Relaxed surfaces of AlZnGeN3 (C222)

Miller indices refer to the conventional cell with roughly a = 4.5 Å, b = 13.1 Å, c = 4.5 Å. A slab's termination, or an adsorbate's site, needn't be the most stable one. Unless it was free, the lattice is the bulk crystal's, which may come from another functional.

A (101) slab (14 Al, 14 Ge, 42 N and 14 Zn atoms), relaxed in r2SCAN:
84
Lattice="6.3362 0 0 0 13.126 0 0 0 23.6249" pbc="T T F"
N 4.639 9.779 6.848
N 4.712 0.837 6.933
N 1.539 1.025 7.128
N 4.641 5.423 7.129
N 1.6 5.51 7.086
N 1.638 9.896 7.134
Al 6.293 0.146 7.247
Zn 6.307 4.529 7.184
Zn 6.292 8.937 7.173
Al 3.131 0.142 7.276
Ge 3.095 4.605 7.322
Ge 3.172 8.955 7.316
Zn 4.749 2.109 8.5
N 3.074 3.197 8.513
Zn 4.731 10.925 8.544
Ge 1.549 2.134 8.62
Al 1.538 6.575 8.62
Al 4.742 6.561 8.602
N 3.145 7.582 8.566
N 0.047 12.046 8.646
N 0.058 3.233 8.719
N 6.301 7.61 8.698
Ge 1.55 10.957 8.657
N 3.067 12.036 8.693
N 1.596 1.022 10.16
Zn 3.18 4.353 10.231
Ge 6.33 4.376 10.22
N 1.513 5.493 10.231
N 4.829 5.511 10.209
Ge 6.331 8.708 10.233
N 1.491 9.818 10.15
Al 6.33 13.112 10.244
N 4.743 1.032 10.295
Zn 3.169 8.738 10.266
N 4.843 9.832 10.306
Al 3.176 13.11 10.253
N 6.272 3.265 11.723
N 0.04 7.575 11.736
Ge 4.781 2.137 11.812
Zn 1.613 2.166 11.812
Al 1.613 6.524 11.812
Al 4.781 6.533 11.812
Zn 1.613 10.922 11.812
Ge 4.781 10.94 11.812
N 3.271 12.056 11.807
N 6.291 12.056 11.818
N 3.291 3.265 11.902
N 3.186 7.575 11.889
N 4.82 1.032 13.329
N 4.719 9.832 13.319
Zn 0.046 4.353 13.394
Ge 3.232 4.376 13.405
N 1.714 5.493 13.394
N 4.733 5.511 13.416
Zn 0.057 8.738 13.359
Ge 3.231 8.708 13.392
Al 0.051 13.11 13.372
Al 3.232 13.112 13.381
N 1.63 1.022 13.465
N 1.736 9.818 13.474
N 3.168 3.233 14.906
N 3.261 7.61 14.927
N 0.159 12.036 14.932
Ge 1.677 2.134 15.005
Al 1.688 6.575 15.005
Al 4.821 6.561 15.023
Ge 1.676 10.957 14.968
N 3.179 12.046 14.979
Zn 4.814 2.109 15.125
N 0.152 3.197 15.111
N 0.081 7.582 15.059
Zn 4.832 10.925 15.081
Al 0.095 0.142 16.349
Ge 0.131 4.605 16.303
Ge 0.054 8.955 16.309
Al 3.269 0.146 16.378
Zn 3.255 4.529 16.441
N 1.687 1.025 16.497
N 4.921 5.423 16.496
N 1.627 5.51 16.539
Zn 3.271 8.937 16.451
N 1.588 9.896 16.491
N 4.851 0.837 16.692
N 4.924 9.779 16.777

A (111) slab (8 Al, 8 Ge, 24 N and 8 Zn atoms), relaxed in r2SCAN with the first 16 atoms held:
48
Lattice="6.3362 0 0 1.555 6.7514 0 0 0 25.5455" pbc="T T F"
Ge 4.781 1.728 11.069
Zn 1.613 1.754 11.075
N 6.272 2.84 11.243
N 3.29 2.797 11.421
Al 1.613 6.008 12.102
Al 4.781 6.008 12.102
N 4.821 0.288 12.276
N 1.631 0.254 12.417
Ge 3.226 3.537 13.135
Zn 6.394 3.511 13.128
N 1.715 4.626 13.385
N 4.738 4.62 13.409
Ge 1.671 0.985 14.148
Zn 4.839 1.011 14.154
N 3.162 2.097 14.323
N 6.516 2.054 14.5
Zn 6.304 5.154 7.166
Ge 3.09 5.195 7.267
N 4.637 6.035 7.277
N 1.593 6.125 7.265
Ge 1.48 2.369 7.804
N 3.042 3.494 7.971
Zn 4.714 2.585 8.176
N 6.394 3.535 8.319
Al 3.159 0.015 9.006
Al 6.338 0.034 9.022
N 1.595 1.04 9.188
N 4.735 1.002 9.319
Zn 3.159 4.243 10.057
Ge 6.339 4.28 10.069
N 1.52 5.357 10.311
N 4.82 5.368 10.296
Al 1.665 5.274 15.189
Al 4.845 5.29 15.181
N 3.261 6.298 15.336
N 6.426 6.257 15.462
Ge 6.43 2.752 16.248
Zn 3.26 2.747 16.262
N 4.921 3.86 16.42
N 1.591 3.848 16.465
Ge 4.876 0.28 17.259
N 3.305 1.19 17.365
N 6.33 1.391 17.47
Zn 1.629 0.327 17.7
Al 1.661 4.731 18.098
Al 4.847 4.764 18.063
N 6.431 5.566 18.412
N 3.251 5.302 18.576

A (130) slab (8 Al, 8 Ge, 24 N and 8 Zn atoms), relaxed in r2SCAN with the first 24 atoms held:
48
Lattice="4.5212 0 0 0 9.3494 0 0 0 24.9301" pbc="T T F"
Ge 0 0.071 10.145
N 1.087 7.888 10.086
N 1 1.648 10.164
Ge 0 3.226 10.184
N 1.087 4.758 10.242
Al 0 6.323 10.164
N 3.521 0.068 11.722
Zn 2.261 1.627 11.723
N 3.434 3.262 11.717
Al 2.261 4.742 11.722
N 3.434 6.222 11.728
Zn 2.261 7.858 11.722
N 1.087 4.727 13.202
Ge 0 0.064 13.3
Al 0 3.162 13.28
Ge 0 6.259 13.261
N 1 7.836 13.28
N 1.087 1.597 13.358
N 3.434 0.101 14.833
Al 2.261 1.581 14.838
N 3.434 3.061 14.844
Zn 2.261 4.697 14.838
N 3.521 6.255 14.838
Zn 2.261 7.814 14.839
N 0.971 1.692 6.864
N 1 4.825 6.919
Ge 0.033 6.405 7.065
N 1.109 7.908 7.083
Al 0.189 0.112 7.243
Ge 0.223 3.246 7.233
Zn 2.259 1.665 8.544
N 3.413 0.032 8.582
N 3.489 3.244 8.59
Zn 2.253 4.826 8.571
N 3.432 6.415 8.613
Al 2.262 7.876 8.576
N 1.076 1.573 16.342
Ge 4.489 3.098 16.44
N 0.99 4.671 16.429
Al 4.501 0.013 16.466
Ge 4.498 6.24 16.473
N 1.035 7.781 16.495
Al 2.415 7.792 17.717
Zn 2.424 1.532 17.831
Zn 2.42 4.645 17.802
N 3.458 3.094 17.934
N 3.353 6.289 17.88
N 3.351 9.269 17.881
